Relaxed structures from a DFT study of Se on Sb's site at the coherent twin boundary on (111) in GaSb (F-43m)

They can include metastable forms and reference structures, such as a clean host or a free molecule. Learned potentials proposed many of the starting structures, and made any amorphous part.

A guest at one site (Ga120Sb119Se, charge +1), relaxed in r2SCAN:
240
Lattice="13.009 -7.5107 0 0 15.0215 0 0 0 35.4334" pbc="T T T"
Ga 0.001 0.001 0.012
Sb 6.498 -3.751 2.637
Sb 10.835 -3.782 2.627
Se 0 0 2.644
Sb 4.316 0.019 2.628
Sb 8.673 0.001 2.64
Sb 2.174 3.728 2.627
Sb 6.512 3.76 2.637
Sb 10.867 3.765 2.628
Sb 0.001 7.503 2.637
Sb 4.337 7.511 2.64
Sb 8.694 7.529 2.628
Sb 2.143 11.275 2.627
Ga 8.661 -4.999 3.537
Ga 10.848 -1.265 3.534
Ga 2.152 -1.242 3.523
Ga 6.49 -1.249 3.534
Ga 0.001 2.485 3.523
Ga 4.349 2.511 3.537
Ga 8.683 2.517 3.534
Ga 2.163 6.245 3.534
Ga 6.521 6.261 3.534
Ga 10.859 6.269 3.523
Ga 0.001 10.001 3.537
Ga 4.329 10.027 3.534
Sb 8.669 -5.004 6.183
Sb 10.838 -1.255 6.18
Sb 2.141 -1.235 6.175
Sb 6.503 -1.246 6.18
Sb 0 2.472 6.175
Sb 4.341 2.507 6.183
Sb 8.678 2.503 6.18
Sb 2.172 6.255 6.18
Sb 6.507 6.265 6.18
Sb 10.869 6.275 6.175
Sb 0.001 10.01 6.183
Sb 4.331 10.014 6.18
Ga 4.331 -2.499 7.05
Ga 0.001 5.001 7.049
Ga 8.68 5.012 7.05
Ga 10.831 -6.252 7.085
Ga 8.67 -2.502 7.076
Ga 10.844 1.249 7.076
Ga 2.179 1.259 7.084
Ga 6.508 1.256 7.076
Ga 4.341 5.008 7.076
Ga 2.167 8.76 7.075
Ga 6.503 8.767 7.076
Ga 0.001 12.507 7.085
Sb 10.84 -6.258 9.749
Sb 4.327 -2.498 9.725
Sb 8.669 -2.503 9.742
Sb 10.842 1.249 9.742
Sb 2.169 1.252 9.749
Sb 6.506 1.254 9.742
Sb 0 4.997 9.725
Sb 4.339 5.008 9.742
Sb 8.681 5.012 9.725
Sb 2.167 8.76 9.742
Sb 6.502 8.765 9.742
Sb 0 12.517 9.749
Ga 8.668 -5.006 10.633
Ga 2.167 -1.252 10.635
Ga 6.498 -1.252 10.625
Ga 10.843 -1.257 10.625
Ga -0.001 2.503 10.635
Ga 4.339 2.505 10.633
Ga 8.675 2.508 10.625
Ga 2.165 6.254 10.625
Ga 6.509 6.259 10.625
Ga 10.84 6.259 10.635
Ga -0.001 10.01 10.633
Ga 4.332 10.019 10.625
Sb 8.673 -5.007 13.282
Sb 2.169 -1.252 13.283
Sb 6.502 -1.253 13.276
Sb 10.844 -1.253 13.276
Sb 0 2.504 13.283
Sb 4.337 2.504 13.282
Sb 8.674 2.507 13.276
Sb 2.166 6.257 13.276
Sb 6.508 6.258 13.276
Sb 10.841 6.259 13.283
Sb 0 10.014 13.282
Sb 4.336 10.017 13.276
Ga 6.503 -3.755 14.164
Ga 10.84 -3.755 14.165
Ga 0 0 14.165
Ga 4.337 0 14.165
Ga 8.673 0 14.156
Ga 2.169 3.756 14.165
Ga 6.505 3.756 14.164
Ga 10.841 3.754 14.165
Ga 0 7.51 14.164
Ga 4.336 7.511 14.156
Ga 8.672 7.511 14.165
Ga 2.168 11.265 14.165
Sb 6.504 -3.755 16.818
Sb 10.841 -3.755 16.819
Sb 0 0 16.818
Sb 4.337 0 16.819
Sb 8.673 0 16.812
Sb 2.169 3.756 16.819
Sb 6.505 3.756 16.818
Sb 10.841 3.755 16.819
Sb 0 7.51 16.818
Sb 4.337 7.511 16.812
Sb 8.673 7.511 16.819
Sb 2.169 11.266 16.819
Ga 10.84 -6.259 17.702
Ga 4.336 -2.504 17.702
Ga 8.672 -2.502 17.701
Ga 2.168 1.252 17.702
Ga 6.506 1.251 17.701
Ga 10.84 1.251 17.701
Ga 0 5.007 17.702
Ga 4.336 5.008 17.701
Ga 8.672 5.007 17.702
Ga 2.169 8.761 17.701
Ga 6.503 8.762 17.701
Ga 0 12.517 17.702
Sb 10.841 -6.259 20.357
Sb 4.337 -2.504 20.357
Sb 8.673 -2.503 20.356
Sb 2.168 1.252 20.357
Sb 6.506 1.251 20.356
Sb 10.84 1.251 20.356
Sb 0 5.007 20.357
Sb 4.337 5.008 20.356
Sb 8.673 5.007 20.357
Sb 2.169 8.762 20.356
Sb 6.504 8.762 20.356
Sb 0 12.518 20.357
Ga 8.672 -5.007 21.237
Ga 2.168 -1.252 21.239
Ga 6.504 -1.253 21.24
Ga 10.841 -1.252 21.24
Ga 0 2.503 21.239
Ga 4.336 2.503 21.237
Ga 8.672 2.504 21.24
Ga 2.167 6.258 21.24
Ga 6.504 6.258 21.24
Ga 10.84 6.258 21.239
Ga 0 10.013 21.237
Ga 4.336 10.014 21.24
Sb 8.674 -5.008 23.892
Sb 2.169 -1.252 23.893
Sb 6.505 -1.253 23.896
Sb 10.842 -1.252 23.896
Sb 0 2.504 23.894
Sb 4.336 2.503 23.892
Sb 8.672 2.504 23.896
Sb 2.168 6.259 23.896
Sb 6.505 6.258 23.896
Sb 10.841 6.259 23.893
Sb 0 10.015 23.892
Sb 4.337 10.015 23.896
Ga 6.507 -3.757 24.783
Ga 10.84 -3.757 24.78
Ga 0 -0.001 24.777
Ga 4.336 0 24.78
Ga 8.672 -0.001 24.779
Ga 2.168 3.754 24.78
Ga 6.502 3.753 24.783
Ga 10.841 3.755 24.78
Ga 0 7.513 24.783
Ga 4.336 7.51 24.779
Ga 8.673 7.511 24.78
Ga 2.167 11.266 24.78
Sb 6.511 -3.758 27.46
Sb 10.842 -3.755 27.456
Sb 0.001 0 27.453
Sb 4.337 0 27.456
Sb 8.674 0 27.453
Sb 2.168 3.756 27.456
Sb 6.5 3.752 27.46
Sb 10.841 3.756 27.456
Sb 0.001 7.518 27.46
Sb 4.337 7.511 27.453
Sb 8.674 7.51 27.456
Sb 2.17 11.267 27.456
Ga 8.681 -5.01 28.35
Ga 2.168 -1.25 28.338
Ga 6.507 -1.252 28.338
Ga 10.843 -1.25 28.338
Ga 0.002 2.503 28.338
Ga 4.331 2.5 28.35
Ga 8.673 2.504 28.338
Ga 2.169 6.261 28.338
Ga 6.505 6.259 28.338
Ga 10.844 6.26 28.338
Ga 0.002 10.023 28.35
Ga 4.339 10.015 28.338
Sb 8.683 -5.012 31.01
Sb 2.17 -1.253 30.996
Sb 6.507 -1.253 30.992
Sb 10.841 -1.249 30.992
Sb 0 2.506 30.996
Sb 4.327 2.498 31.01
Sb 8.671 2.503 30.992
Sb 2.168 6.261 30.992
Sb 6.503 6.258 30.992
Sb 10.839 6.258 30.996
Sb 0 10.026 31.01
Sb 4.339 10.013 30.992
Ga 10.858 -6.268 31.889
Ga 4.341 -2.505 31.871
Ga 8.676 -2.503 31.874
Ga 2.153 1.243 31.889
Ga 6.505 1.25 31.874
Ga 10.84 1.254 31.874
Ga 0.001 5.011 31.871
Ga 4.335 5.008 31.874
Ga 8.67 5.006 31.871
Ga 2.171 8.765 31.874
Ga 6.506 8.761 31.874
Ga 0.001 12.537 31.889
Sb 4.341 -2.505 34.528
Sb 8.67 -2.5 34.531
Sb 10.84 1.248 34.531
Sb 6.509 1.253 34.531
Sb 0 5.012 34.528
Sb 4.34 5.011 34.531
Sb 8.669 5.005 34.528
Sb 2.17 8.758 34.531
Sb 6.501 8.764 34.531
Sb 10.839 -6.257 34.565
Sb 2.171 1.254 34.565
Sb 0 12.515 34.565
Ga 6.507 -3.756 35.416
Ga 10.841 -3.742 35.409
Ga 4.348 -0.005 35.409
Ga 8.674 0.001 35.42
Ga 10.832 3.749 35.409
Ga 2.17 3.768 35.409
Ga 6.504 3.755 35.416
Ga 0.001 7.514 35.416
Ga 4.338 7.512 35.42
Ga 8.663 7.506 35.409
Ga 2.179 11.26 35.409

A guest at one site (Ga120Sb119Se, charge +1), relaxed in r2SCAN:
240
Lattice="13.009 -7.5107 0 0 15.0215 0 0 0 35.4334" pbc="T T T"
Sb 6.505 -3.755 2.64
Sb 10.841 -3.755 2.639
Sb 0 0 2.639
Sb 4.337 0 2.639
Sb 8.673 0 2.644
Sb 2.169 3.756 2.639
Sb 6.504 3.755 2.64
Sb 10.841 3.756 2.639
Sb 0 7.512 2.64
Sb 4.337 7.511 2.644
Sb 8.673 7.511 2.639
Sb 2.169 11.266 2.639
Ga 8.674 -5.007 3.521
Ga 2.169 -1.251 3.519
Ga 6.504 -1.252 3.523
Ga 10.844 -1.252 3.523
Ga 0.001 2.505 3.519
Ga 4.337 2.504 3.521
Ga 8.673 2.506 3.523
Ga 2.167 6.259 3.523
Ga 6.507 6.259 3.523
Ga 10.842 6.259 3.519
Ga 0.001 10.016 3.521
Ga 4.338 10.017 3.523
Sb 8.674 -5.007 6.177
Sb 2.168 -1.251 6.176
Sb 6.502 -1.253 6.18
Sb 10.844 -1.254 6.18
Sb 0 2.503 6.176
Sb 4.336 2.503 6.177
Sb 8.674 2.507 6.18
Sb 2.166 6.257 6.18
Sb 6.508 6.258 6.18
Sb 10.842 6.259 6.176
Sb 0 10.015 6.177
Sb 4.336 10.018 6.18
Ga 10.844 -6.259 7.061
Ga 4.332 -2.5 7.073
Ga 8.673 -2.503 7.06
Ga 2.167 1.251 7.061
Ga 6.506 1.253 7.061
Ga 10.842 1.252 7.06
Ga 0.001 5.001 7.072
Ga 4.338 5.008 7.06
Ga 8.679 5.011 7.073
Ga 2.169 8.762 7.06
Ga 6.505 8.763 7.06
Ga 0.001 12.52 7.061
Sb 10.839 -6.258 9.74
Sb 8.67 -2.503 9.736
Sb 10.841 1.249 9.735
Sb 2.169 1.252 9.74
Sb 6.506 1.253 9.736
Sb 4.338 5.007 9.736
Sb 2.167 8.76 9.736
Sb 6.502 8.764 9.735
Sb -0.001 12.515 9.74
Sb 4.326 -2.498 9.754
Sb -0.001 4.995 9.754
Sb 8.682 5.012 9.754
Ga 6.502 -1.25 10.622
Ga 10.838 -1.255 10.622
Ga -0.001 2.484 10.637
Ga 4.338 2.505 10.619
Ga 8.674 2.502 10.622
Ga 2.169 6.256 10.622
Ga 6.504 6.261 10.622
Ga 10.856 6.268 10.637
Ga -0.001 10.01 10.619
Ga 4.333 10.013 10.622
Ga 8.668 10.015 10.619
Ga 2.15 13.778 10.637
Sb 8.669 -5.005 13.273
Sb 2.171 -1.254 13.31
Sb 6.509 -1.253 13.275
Sb 10.839 -1.247 13.275
Sb 0 2.507 13.31
Sb 4.34 2.506 13.273
Sb 8.669 2.5 13.275
Sb 2.169 6.263 13.275
Sb 6.5 6.258 13.275
Sb 10.837 6.257 13.31
Sb 0 10.01 13.273
Sb 4.34 10.011 13.275
Ga 6.502 -3.755 14.16
Ga 10.83 -3.749 14.153
Ga -0.001 0 14.187
Ga 4.347 0.005 14.153
Ga 8.672 0 14.164
Ga 10.839 3.742 14.153
Ga 2.178 3.762 14.153
Ga 6.506 3.756 14.16
Ga -0.001 7.508 14.16
Ga 4.336 7.51 14.164
Ga 8.661 7.516 14.153
Ga 2.169 11.253 14.153
Sb 6.512 -3.76 16.814
Sb 10.867 -3.763 16.805
Se 0 0 16.82
Sb 4.316 -0.019 16.805
Sb 8.672 0 16.818
Sb 2.142 3.747 16.805
Sb 6.497 3.751 16.814
Sb 10.835 3.783 16.805
Sb 0 7.519 16.814
Sb 4.336 7.51 16.818
Sb 8.693 7.492 16.805
Sb 2.174 11.293 16.805
Ga 10.857 -6.268 17.699
Ga 4.348 -2.511 17.716
Ga 8.681 -2.516 17.712
Ga 2.151 1.242 17.7
Ga 6.489 1.25 17.712
Ga 10.846 1.265 17.712
Ga -0.001 5.021 17.716
Ga 4.327 4.994 17.712
Ga 8.66 5 17.716
Ga 2.161 8.776 17.712
Ga 6.519 8.76 17.712
Ga 0 12.536 17.699
Sb 10.868 -6.275 20.353
Sb 4.341 -2.507 20.364
Sb 8.677 -2.503 20.36
Sb 2.141 1.236 20.354
Sb 6.503 1.247 20.36
Sb 10.838 1.256 20.36
Sb 0 5.012 20.364
Sb 4.331 5.008 20.36
Sb 8.668 5.004 20.364
Sb 2.171 8.766 20.36
Sb 6.506 8.758 20.36
Sb 0 12.55 20.354
Ga 8.678 -5.011 21.225
Ga 4.33 2.5 21.225
Ga -0.001 10.021 21.225
Ga 2.178 -1.258 21.258
Ga 6.506 -1.255 21.251
Ga 10.841 -1.249 21.25
Ga -0.001 2.515 21.258
Ga 8.669 2.502 21.251
Ga 2.167 6.262 21.251
Ga 6.501 6.256 21.251
Ga 10.83 6.252 21.258
Ga 4.339 10.012 21.251
Sb 8.683 -5.013 23.882
Sb 2.168 -1.252 23.904
Sb 6.507 -1.254 23.898
Sb 10.841 -1.249 23.898
Sb 0 2.504 23.904
Sb 4.326 2.498 23.882
Sb 8.67 2.502 23.898
Sb 2.168 6.262 23.898
Sb 6.502 6.257 23.898
Sb 10.841 6.259 23.904
Sb 0 10.026 23.882
Sb 4.339 10.013 23.898
Ga 6.512 -3.76 24.779
Ga 10.84 -3.754 24.788
Ga -0.001 0 24.792
Ga 4.338 -0.001 24.788
Ga 8.672 -0.001 24.789
Ga 2.168 3.757 24.788
Ga 6.496 3.75 24.779
Ga 10.839 3.753 24.787
Ga -0.001 7.519 24.779
Ga 4.336 7.51 24.789
Ga 8.67 7.51 24.788
Ga 2.169 11.264 24.787
Sb 6.509 -3.757 27.451
Sb 10.841 -3.755 27.456
Sb 0.001 0 27.46
Sb 4.338 0.001 27.457
Sb 8.673 0 27.457
Sb 2.17 3.756 27.457
Sb 6.502 3.754 27.451
Sb 10.842 3.755 27.456
Sb 0.001 7.516 27.451
Sb 4.337 7.511 27.457
Sb 8.673 7.512 27.457
Sb 2.169 11.266 27.457
Ga 8.675 -5.007 28.347
Ga 2.171 -1.252 28.345
Ga 6.506 -1.253 28.343
Ga 10.844 -1.249 28.343
Ga 0.001 2.506 28.345
Ga 4.337 2.504 28.347
Ga 8.672 2.505 28.342
Ga 2.168 6.261 28.342
Ga 6.505 6.258 28.343
Ga 10.841 6.259 28.345
Ga 0.001 10.016 28.347
Ga 4.34 10.016 28.342
Sb 8.673 -5.007 30.997
Sb 2.169 -1.252 30.996
Sb 6.505 -1.253 30.994
Sb 10.842 -1.251 30.994
Sb 0 2.504 30.996
Sb 4.337 2.504 30.997
Sb 8.672 2.504 30.994
Sb 2.167 6.26 30.994
Sb 6.505 6.258 30.994
Sb 10.84 6.259 30.996
Sb 0 10.014 30.997
Sb 4.337 10.015 30.994
Ga 10.842 -6.259 31.879
Ga 4.338 -2.503 31.879
Ga 8.674 -2.502 31.878
Ga 2.169 1.252 31.878
Ga 6.506 1.251 31.878
Ga 10.84 1.252 31.878
Ga 0.001 5.008 31.879
Ga 4.337 5.009 31.878
Ga 8.673 5.007 31.879
Ga 2.17 8.763 31.878
Ga 6.505 8.762 31.878
Ga 0.001 12.519 31.879
Sb 10.841 -6.259 34.533
Sb 4.337 -2.503 34.534
Sb 8.673 -2.502 34.534
Sb 2.168 1.252 34.533
Sb 6.506 1.252 34.534
Sb 10.84 1.252 34.534
Sb 0 5.008 34.534
Sb 4.337 5.008 34.534
Sb 8.673 5.007 34.534
Sb 2.169 8.763 34.534
Sb 6.504 8.762 34.534
Sb 0 12.518 34.533
Ga 6.506 -3.755 35.416
Ga 10.842 -3.754 35.416
Ga 0.001 0.001 35.416
Ga 4.337 0.001 35.416
Ga 8.674 0.001 35.42
Ga 2.169 3.756 35.416
Ga 6.505 3.756 35.416
Ga 10.842 3.756 35.416
Ga 0.001 7.512 35.416
Ga 4.337 7.511 35.42
Ga 8.673 7.511 35.416
Ga 2.169 11.267 35.416
